Relaxed point defects in Ba2AlNbO6 (P-3m1)

Each is one defect in a periodic cell, named by the atoms that it adds and removes. Nearby atoms may have rearranged, and its site needn't be the most stable one. Unless it was free, the lattice is the bulk crystal's, which may come from another functional.

One interstitial Co atom (Al9Ba18CoNb9O54, charge +3, atomic moments summing to 3.8 μB), loosely relaxed in r2SCAN:
91
Lattice="8.5775 4.9522 0 0 9.9044 0 0 0 13.9097" pbc="T T T"
Ba 5.707 3.294 0.832
O 2.873 3.345 1.101
O 1.464 5.745 1.087
O 4.248 5.722 1.103
O 7.172 5.724 1.105
O 5.709 8.298 1.089
O 1.375 10.696 1.091
O 4.335 10.716 1.101
O 7.079 10.72 1.105
O 8.542 13.252 1.107
Ba 2.851 8.243 1.308
Ba 8.569 8.249 1.308
Nb 0.036 6.568 2.054
Nb 5.708 6.647 2.053
Nb 2.806 11.522 2.053
O 1.659 2.411 3.507
Ba 2.791 4.979 3.505
O 4.448 7.246 3.506
O 6.974 7.245 3.505
O 1.188 7.364 3.505
Ba 5.709 9.826 3.508
Ba 0.053 9.933 3.513
O 2.921 10.13 3.506
O 8.502 10.127 3.505
O 4.221 12.335 3.547
Co 5.715 13.199 3.5
O 5.712 5.021 3.559
O 7.21 12.332 3.57
Al 5.711 6.603 4.887
Al 2.841 11.541 4.887
Al 8.573 11.546 4.886
Ba 2.849 8.246 5.614
Ba 8.568 8.245 5.613
O 2.874 3.273 5.819
O 1.402 5.78 5.803
O 4.308 5.761 5.82
O 7.108 5.762 5.825
O 5.708 8.226 5.802
O 1.438 10.733 5.805
O 4.273 10.754 5.822
O 7.146 10.75 5.823
O 8.547 13.177 5.825
Ba 5.709 13.198 6.143
Nb 2.825 4.959 6.971
Nb 0.013 9.91 6.97
Nb 5.709 9.869 6.971
O 1.391 4.11 8.081
O 4.285 4.116 8.146
O 2.841 6.624 8.081
O 8.574 6.623 8.083
O 7.159 9.049 8.079
O 1.448 9.064 8.081
O 4.257 9.051 8.082
O 5.708 11.553 8.149
O 7.133 14.021 8.151
Ba 2.841 1.64 8.337
Ba 5.706 6.605 8.336
Ba 8.574 11.542 8.336
Al 5.707 3.294 9.095
Al 2.848 8.247 9.07
Al 8.566 8.246 9.07
Ba 0.009 0.005 10.423
O 4.413 2.548 10.38
O 1.273 2.556 10.395
O 5.707 4.788 10.38
Ba 2.826 4.957 10.416
O 1.561 7.507 10.395
O 4.128 7.503 10.395
O 7.282 7.502 10.396
O 2.85 9.729 10.396
O 8.562 9.728 10.396
Ba 5.706 9.873 10.418
O 7 12.451 10.38
Nb 5.708 3.294 11.672
Nb 2.846 8.247 11.769
Nb 8.566 8.245 11.769
Ba 5.708 6.603 12.475
Ba 2.84 11.543 12.473
Ba 8.573 11.545 12.475
O 1.459 4.141 12.829
O 4.224 4.15 12.765
O 2.85 6.549 12.83
O 8.567 6.55 12.832
O 1.379 9.094 12.834
O 4.318 9.094 12.829
O 7.098 9.096 12.833
O 5.708 11.485 12.764
O 7.191 14.054 12.766
Al 2.859 4.938 13.862
Al 5.707 9.91 13.863
Al 8.556 14.843 13.865

One interstitial Co atom (Al9Ba18CoNb9O54, charge +1), loosely relaxed in r2SCAN:
91
Lattice="8.5775 4.9522 0 0 9.9044 0 0 0 13.9097" pbc="T T T"
Al 2.845 4.971 -0.001
Al 0 9.902 -0.001
Al 5.733 9.882 0.001
O 1.419 0.82 1.057
O 2.943 3.375 1.053
O 1.52 5.731 1.103
O 4.282 5.791 1.095
O 7.224 5.796 1.122
O 0.054 8.31 1.126
O 5.725 8.354 1.106
O 7.156 10.715 1.094
O 4.396 10.763 1.051
Ba 0.017 3.29 1.334
Ba 2.858 8.273 1.333
Ba 5.969 13.349 1.666
Nb 2.864 11.555 2.145
Nb 0.066 6.568 2.152
Nb 5.722 6.676 2.152
Ba 0.047 0.026 3.51
O 1.591 2.409 3.476
Ba 2.9 4.964 3.498
O 0.039 5.105 3.511
O 1.328 7.343 3.518
O 4.443 7.382 3.511
O 7.026 7.38 3.519
Ba 5.75 9.932 3.499
O 2.883 10.073 3.475
O 4.162 12.306 3.518
O 5.731 5.177 3.568
O 7.351 12.275 3.567
Al 2.888 1.666 4.848
Al 0.015 6.611 4.861
Al 5.736 6.609 4.86
Ba 0.013 3.308 5.594
Ba 2.874 8.259 5.593
Ba 5.73 13.211 5.634
O 1.459 0.842 5.793
O 2.864 3.284 5.807
O 1.417 5.797 5.817
O 4.311 5.805 5.826
O 7.137 5.795 5.828
O 0.01 8.237 5.823
O 5.729 8.234 5.812
O 4.275 10.743 5.812
O 7.183 10.735 5.827
Nb 0.001 0 6.956
Nb 2.855 4.962 6.955
Nb 5.725 9.893 6.955
O 1.396 4.122 8.083
O 4.304 4.111 8.097
O 2.851 6.622 8.097
O 8.57 6.62 8.087
O 1.444 9.061 8.081
O 4.269 9.051 8.084
O 7.162 9.059 8.094
O 5.714 11.571 8.102
O 7.121 14.012 8.114
Ba 2.849 1.646 8.277
Ba 5.707 6.595 8.318
Ba 8.567 11.548 8.318
Al 2.845 8.246 9.05
Al 8.564 8.245 9.049
Al 5.692 3.286 9.064
O 1.229 2.58 10.344
O 2.848 9.678 10.342
O 4.415 2.549 10.394
O 5.697 4.778 10.432
Ba 2.829 4.924 10.41
O 1.554 7.476 10.392
O 4.137 7.472 10.4
O 7.251 7.512 10.392
O 8.54 9.751 10.4
Ba 5.679 9.892 10.414
O 6.987 12.446 10.432
Ba 8.531 14.828 10.399
Nb 2.857 8.179 11.758
Nb 8.513 8.287 11.757
Nb 5.712 13.201 11.766
Ba 2.609 11.405 12.248
Ba 5.719 6.582 12.573
Ba 8.559 11.564 12.574
O 1.424 4.139 12.817
O 2.852 6.501 12.805
O 8.523 6.545 12.784
O 1.354 9.057 12.787
O 4.298 9.063 12.816
O 7.059 9.121 12.808
O 4.183 4.097 12.856
O 5.64 11.475 12.855
O 7.159 14.035 12.852
Co 4.292 12.381 13.905

One interstitial Co atom (Al9Ba18CoNb9O54, charge -1), loosely relaxed in r2SCAN:
91
Lattice="8.5775 4.9522 0 0 9.9044 0 0 0 13.9097" pbc="T T T"
Al 2.855 4.956 0.02
Al 5.848 9.903 0.032
Co 3.207 9.995 0.138
O 1.443 10.542 0.922
O 2.882 3.313 1.066
O 4.301 5.704 1.132
O 5.79 8.26 1.123
O 7.209 10.622 1.083
O 8.55 13.188 1.115
O 1.501 5.682 1.178
O 7.271 5.739 1.151
O 4.615 10.729 1.194
Ba 0.083 3.244 1.367
Ba 5.719 13.2 1.382
Ba 2.851 7.984 1.655
Nb 2.92 11.456 2.057
Nb 5.799 6.573 2.16
Nb 8.56 11.512 2.166
O 1.561 2.316 3.471
Ba 2.877 4.848 3.516
O 5.758 5.082 3.536
O 7.035 7.327 3.548
Ba 0.041 9.874 3.489
Ba 5.731 9.866 3.532
O 2.888 10.026 3.508
O 4.14 12.277 3.54
O 7.273 12.252 3.522
O -0.001 5.08 3.554
O 1.257 7.314 3.599
O 4.484 7.296 3.575
Al 2.857 11.542 4.797
Al 0.003 6.582 4.875
Al 5.717 6.58 4.869
Ba 0.007 3.28 5.602
Ba 5.709 13.184 5.604
Ba 2.863 8.245 5.657
O 2.834 3.265 5.827
O 1.403 5.785 5.848
O 4.308 5.767 5.829
O 7.122 5.776 5.827
O 1.444 10.72 5.807
O 4.26 10.727 5.833
O 7.163 10.733 5.835
O 8.56 13.173 5.843
O 5.712 8.214 5.858
Nb 2.851 4.953 6.976
Nb 8.57 4.957 6.972
Nb 5.706 9.908 6.983
O 1.398 4.141 8.108
O 4.297 4.123 8.1
O 7.11 4.123 8.103
O 2.868 6.639 8.109
O 8.56 6.654 8.074
O 1.444 9.089 8.12
O 4.257 9.092 8.141
O 7.159 9.08 8.108
O 5.716 11.59 8.107
Ba 2.839 1.661 8.3
Ba 5.697 6.624 8.355
Ba 8.572 11.581 8.358
Al 5.693 3.322 9.083
Al 8.566 8.282 9.061
Al 2.849 8.261 9.198
O 1.228 2.604 10.342
O 4.429 2.59 10.36
O 5.699 4.817 10.396
Ba 8.535 4.98 10.402
O 1.566 7.545 10.413
O 7.249 7.541 10.397
O 8.537 9.773 10.39
Ba 5.669 9.926 10.45
O 6.99 12.507 10.421
Ba 2.836 5.089 10.453
O 4.129 7.583 10.471
O 2.831 9.795 10.475
Nb 5.715 3.337 11.794
Nb 8.514 8.282 11.759
Nb 2.783 8.41 11.967
Ba 2.8 1.921 12.306
Ba 0 6.606 12.533
Ba 5.633 6.648 12.544
O 0.979 9.004 12.619
O 1.425 4.208 12.807
O 4.192 4.213 12.775
O 8.53 6.6 12.803
O 7.091 9.12 12.806
O 5.753 11.551 12.832
O 7.036 4.237 12.893
O 2.832 6.637 12.919
O 4.436 9.17 12.891
Al 8.541 14.823 13.873

One interstitial Co atom (Al9Ba18CoNb9O54, charge +2, atomic moments summing to 2.9 μB), loosely relaxed in r2SCAN:
91
Lattice="8.5775 4.9522 0 0 9.9044 0 0 0 13.9097" pbc="T T T"
Ba 5.71 3.302 0.868
O 1.387 0.801 1.089
O 2.874 3.354 1.082
O 4.251 5.738 1.082
O 7.179 5.73 1.094
O 1.473 5.751 1.082
O 5.717 8.3 1.088
O 4.345 10.722 1.093
O 7.097 10.72 1.096
O 8.557 13.252 1.097
Ba 8.573 8.245 1.327
Ba 2.858 8.262 1.326
Nb 2.835 1.643 2.078
Nb 0.042 6.577 2.072
Nb 5.713 6.63 2.077
Ba 0.05 0.029 3.492
O 1.622 2.408 3.497
O 4.158 2.444 3.545
Ba 2.818 4.974 3.502
O 4.443 7.296 3.496
O 6.991 7.272 3.5
O 1.232 7.363 3.498
Ba 5.718 9.847 3.498
O 2.914 10.116 3.5
O 8.54 10.104 3.497
Co 5.776 13.189 3.495
O 5.666 5.084 3.551
O 7.276 12.289 3.574
Al 2.88 1.665 4.856
Al 0 6.602 4.866
Al 5.715 6.581 4.858
Ba -0.001 3.297 5.595
Ba 2.863 8.256 5.595
O 2.866 3.283 5.835
O 1.404 5.792 5.803
O 4.308 5.782 5.836
O 7.124 5.767 5.823
O 5.719 8.22 5.799
O 1.457 10.744 5.798
O 7.167 10.742 5.832
O 4.284 10.753 5.825
O 8.572 13.184 5.828
Ba 5.708 3.301 6.082
Nb 2.827 4.97 6.961
Nb 0.031 9.919 6.957
Nb 5.72 9.868 6.955
O 0.007 1.678 8.084
O 1.397 4.123 8.091
O 4.293 4.122 8.143
O 7.138 4.12 8.139
O 2.845 6.631 8.091
O 1.46 9.073 8.084
O 4.268 9.056 8.086
O 7.165 9.053 8.086
O 5.716 11.561 8.141
Ba 2.844 1.643 8.325
Ba 0.006 6.598 8.327
Ba 5.717 6.614 8.326
Al 5.715 3.3 9.091
Al 2.857 8.254 9.065
Al 8.574 8.253 9.066
Ba 0.017 0.012 10.41
O 1.281 2.564 10.396
O 4.422 2.552 10.381
O 5.717 4.794 10.38
Ba 2.834 4.965 10.417
O 1.568 7.518 10.397
O 4.137 7.509 10.396
O 7.292 7.507 10.396
O 2.86 9.736 10.396
O 8.568 9.736 10.397
Ba 5.715 9.878 10.417
O 7.008 12.459 10.38
Nb 5.715 3.3 11.682
Nb 2.856 8.253 11.773
Nb 8.573 8.254 11.773
Ba 2.848 1.644 12.493
Ba 0.005 6.597 12.49
Ba 5.714 6.615 12.49
O 1.467 4.153 12.821
O 4.229 4.161 12.76
O 7.202 4.157 12.764
O 2.854 6.555 12.821
O 8.575 6.554 12.825
O 1.386 9.104 12.826
O 4.328 9.102 12.825
O 7.103 9.101 12.827
O 5.719 11.49 12.764
Al 2.861 4.95 13.87
Al 8.573 4.949 13.878
Al 5.717 9.907 13.877

One interstitial Co atom (Al9Ba18CoNb9O54, charge +4, atomic moments summing to 3 μB), loosely relaxed in r2SCAN:
91
Lattice="8.5775 4.9522 0 0 9.9044 0 0 0 13.9097" pbc="T T T"
Ba 5.722 13.199 0.848
O 2.882 3.345 1.09
O 1.48 5.746 1.087
O 4.261 5.727 1.096
O 7.181 5.725 1.098
O 5.719 8.304 1.075
O 1.385 10.699 1.079
O 4.346 10.72 1.093
O 7.1 10.719 1.088
O 8.561 13.25 1.088
Ba 0 3.301 1.35
Ba 2.858 8.251 1.351
Nb 0.047 6.574 2.054
Nb 5.72 6.659 2.054
Nb 2.813 11.524 2.053
Ba 0.048 0.031 3.502
O 1.66 2.417 3.501
O 4.22 2.437 3.546
Co 5.706 3.32 3.506
Ba 2.803 4.983 3.505
O 4.452 7.263 3.498
O 6.981 7.262 3.501
O 1.193 7.371 3.508
Ba 5.714 9.851 3.5
O 2.921 10.136 3.505
O 8.508 10.14 3.51
O 7.2 12.352 3.51
O 5.716 5.048 3.577
Al 2.845 1.645 4.881
Al 0.016 6.595 4.885
Al 5.716 6.611 4.879
Ba 2.857 8.255 5.608
Ba 8.573 8.253 5.607
O 1.441 0.838 5.8
O 2.88 3.28 5.822
O 1.412 5.786 5.806
O 4.314 5.773 5.826
O 7.113 5.773 5.829
O 5.712 8.236 5.796
O 4.275 10.764 5.825
O 7.15 10.77 5.815
O 8.544 13.183 5.815
Ba 5.72 13.2 6.137
Nb 0.021 0.014 6.96
Nb 2.836 4.964 6.965
Nb 5.715 9.875 6.959
O 0.006 1.674 8.09
O 1.406 4.117 8.091
O 4.298 4.119 8.142
O 7.141 4.122 8.147
O 2.852 6.623 8.093
O 1.457 9.062 8.07
O 4.268 9.058 8.087
O 7.174 9.06 8.068
O 5.716 11.56 8.148
Ba 2.842 1.643 8.317
Ba 0.006 6.597 8.305
Ba 5.714 6.618 8.316
Al 0.004 3.301 9.055
Al 5.717 3.3 9.095
Al 2.859 8.246 9.056
O 1.268 2.579 10.406
O 4.414 2.557 10.379
O 5.709 4.8 10.379
Ba 2.874 4.94 10.402
O 1.556 7.547 10.386
O 4.117 7.512 10.406
O 7.292 7.559 10.384
O 2.816 9.709 10.384
O 8.534 9.733 10.383
Ba 0.012 9.906 10.405
Ba 5.719 9.89 10.403
O 7.009 12.459 10.377
Nb 5.727 13.198 11.675
Nb 0.026 3.281 11.813
Nb 2.887 8.233 11.815
Ba 0.001 6.599 12.493
Ba 5.733 6.6 12.492
Ba 2.864 11.54 12.49
O 1.474 4.152 12.822
O 4.239 4.153 12.762
O 2.86 6.547 12.826
O 8.576 6.549 12.824
O 1.398 9.094 12.821
O 4.333 9.102 12.821
O 7.117 9.097 12.82
O 5.721 11.489 12.76
O 7.204 14.058 12.76
Al 2.881 4.936 13.878
Al 5.729 9.918 13.869
Al 8.569 14.837 13.871

One interstitial Co atom (Al21Ba42CoNb21O126, atomic moments summing to 1 μB), relaxed in r2SCAN:
211
Lattice="-2.8592 4.9522 13.9097 2.8592 14.8566 0 -11.4366 9.9044 0" pbc="T T T"
Al -2.869 4.953 0.001
Al -5.687 9.85 -0.001
Al 0.01 9.903 -0.001
Al -8.609 14.911 0.001
Al -2.856 14.859 0.017
Al -5.719 19.809 0.001
O -10.027 10.718 1.044
O -2.853 3.355 1.092
O -4.241 5.747 1.096
O -1.471 5.755 1.089
O -5.697 8.287 1.088
O 0.005 8.308 1.095
O -7.033 10.642 1.088
O -4.283 10.692 1.11
O -1.351 10.696 1.102
O 1.401 10.711 1.091
O -8.596 13.349 1.089
O -2.811 13.257 1.132
O -9.968 15.683 1.09
O -7.18 15.705 1.113
O -4.222 15.699 1.135
O -1.454 15.665 1.089
O 1.49 15.661 1.091
O -5.712 18.242 1.106
O -7.099 20.62 1.093
O -4.328 20.616 1.085
O -8.566 23.173 1.093
Ba 0.016 3.299 1.345
Ba -8.573 8.269 1.343
Ba -2.855 8.239 1.362
Ba 0.015 13.212 1.37
Ba -8.585 18.176 1.366
Ba -2.847 18.159 1.364
Ba -5.472 13.349 1.656
Nb -5.718 6.595 2.136
Nb -0.005 6.606 2.136
Nb -2.799 11.52 2.147
Nb -8.533 11.58 2.074
Nb 0.019 16.514 2.129
Nb -8.566 21.472 2.135
Nb -5.723 16.575 2.153
O -1.559 2.399 3.509
Ba -2.856 4.951 3.48
O 0.007 5.119 3.508
O -7.002 7.349 3.509
O -4.43 7.346 3.51
O -1.284 7.346 3.514
Ba -5.701 9.908 3.483
Ba 0.029 9.9 3.496
O -8.555 10.086 3.473
O -2.824 10.055 3.519
O -9.838 12.307 3.475
O -7.267 12.312 3.488
O -1.538 12.287 3.526
Ba -8.566 14.87 3.489
Ba -2.812 14.884 3.512
O 0.009 15.028 3.51
O -1.277 17.25 3.509
O -10.148 17.251 3.513
O -7.005 17.285 3.524
O -4.429 17.287 3.531
Ba -5.718 19.834 3.497
O -8.57 19.983 3.515
O -2.86 19.974 3.513
O -9.852 22.208 3.512
O -7.28 22.211 3.513
Ba -8.548 24.776 3.469
O -4.093 12.277 3.568
O -5.714 15.077 3.572
Al -5.718 6.604 4.84
Al -8.567 11.561 4.798
Al -11.432 16.51 4.839
Al 0.009 16.508 4.837
Al -8.573 21.462 4.843
Al -2.846 11.561 4.858
Al -5.712 16.518 4.863
Ba -2.857 8.252 5.588
Ba -11.421 13.206 5.576
Ba -5.717 13.208 5.621
Ba 0.016 13.209 5.592
Ba -8.576 18.161 5.61
Ba -2.859 18.165 5.596
Ba -5.715 23.12 5.584
O -4.312 5.785 5.806
O -1.405 5.789 5.811
O -5.72 8.23 5.811
O -9.978 10.743 5.795
O -7.161 10.745 5.796
O -4.256 10.736 5.827
O -1.442 10.747 5.82
O -8.567 13.189 5.795
O -2.845 13.189 5.833
O -10.027 15.696 5.815
O -7.128 15.71 5.834
O -4.299 15.705 5.833
O -1.401 15.698 5.822
O 1.418 15.697 5.807
O -11.432 18.134 5.819
O -5.721 18.138 5.83
O 0.001 18.133 5.803
O -9.982 20.647 5.822
O -7.168 20.648 5.82
O -4.27 20.649 5.82
O -8.571 23.088 5.81
Nb -2.861 4.948 6.943
Nb -5.718 9.904 6.946
Nb -8.57 24.76 6.944
Nb -8.577 14.857 6.955
Nb -2.857 14.861 6.967
Nb -11.437 19.81 6.963
Nb -5.725 19.81 6.966
O -2.874 6.621 8.076
O -7.174 9.068 8.088
O -4.276 9.063 8.089
O -1.463 9.074 8.082
O -11.433 11.576 8.08
O -5.722 11.58 8.09
O 0.001 11.58 8.099
O -12.856 14.009 8.076
O -10.026 14.004 8.075
O -7.128 14.017 8.094
O -4.313 14.021 8.098
O -1.406 14.024 8.104
O -8.588 16.525 8.114
O -2.859 16.532 8.106
O -9.993 18.969 8.113
O -7.176 18.971 8.114
O -4.277 18.968 8.102
O -1.457 18.967 8.088
O -5.724 21.482 8.1
O -10.026 23.921 8.089
O -7.127 23.923 8.09
Ba -5.735 6.6 8.318
Ba -8.578 11.553 8.3
Ba -2.862 11.558 8.322
Ba -11.438 16.506 8.289
Ba -5.733 16.508 8.334
Ba 0 16.501 8.314
Ba -8.581 21.451 8.326
Al -11.443 13.196 9.047
Al -2.873 8.248 9.052
Al -5.723 13.204 9.071
Al 0 13.205 9.07
Al -8.588 18.153 9.113
Al -2.867 18.157 9.073
Al -5.722 23.108 9.068
O -1.626 7.532 10.342
O -11.441 14.636 10.338
Ba -2.907 4.925 10.398
O -4.181 7.522 10.383
O -8.585 9.731 10.395
O -2.894 9.754 10.391
Ba -5.747 9.91 10.413
O -10.15 12.428 10.386
O -7.007 12.462 10.396
O -4.434 12.463 10.396
O -1.288 12.463 10.4
O -5.726 14.69 10.402
Ba -8.588 14.844 10.421
Ba -2.862 14.858 10.429
O -9.889 17.402 10.422
O -7.317 17.406 10.434
O -4.159 17.41 10.401
O -1.582 17.415 10.401
O -8.6 19.627 10.436
O -2.868 19.638 10.4
Ba -11.453 19.806 10.427
Ba -5.749 19.794 10.441
O -10.153 22.365 10.401
O -7.016 22.359 10.397
O -4.443 22.363 10.398
O -11.436 24.597 10.397
Ba -8.578 24.736 10.413
O -9.867 27.283 10.379
Nb -2.919 8.289 11.762
Nb -11.432 13.138 11.757
Nb -5.713 13.203 11.774
Nb -8.624 18.132 11.837
Nb -2.879 18.151 11.781
Nb -11.437 23.119 11.774
Nb -5.73 23.098 11.776
Ba -11.684 16.364 12.254
Ba -8.569 11.537 12.544
Ba -2.863 11.57 12.547
Ba -2.875 21.453 12.539
Ba -11.449 26.412 12.546
Ba -5.735 16.51 12.564
Ba -8.583 21.444 12.566
O -2.908 6.552 12.778
O -7.12 9.098 12.82
O -4.367 9.113 12.807
O -5.723 11.5 12.814
O -12.933 14.014 12.775
O -9.975 14.007 12.797
O -7.187 14.029 12.821
O -4.247 14.054 12.821
O -1.478 14.063 12.814
O -8.556 16.361 12.819
O -2.866 16.454 12.819
O -12.872 19.021 12.801
O -4.35 19.004 12.818
O -1.406 19.001 12.821
O -10.123 19.076 12.821
O -11.459 21.428 12.823
O -5.731 21.397 12.818
O -9.968 23.954 12.825
O -7.198 23.951 12.818
O -8.584 26.328 12.804
O -7.128 18.995 12.866
Co -10.004 17.336 13.903
Al -0.004 19.806 13.893
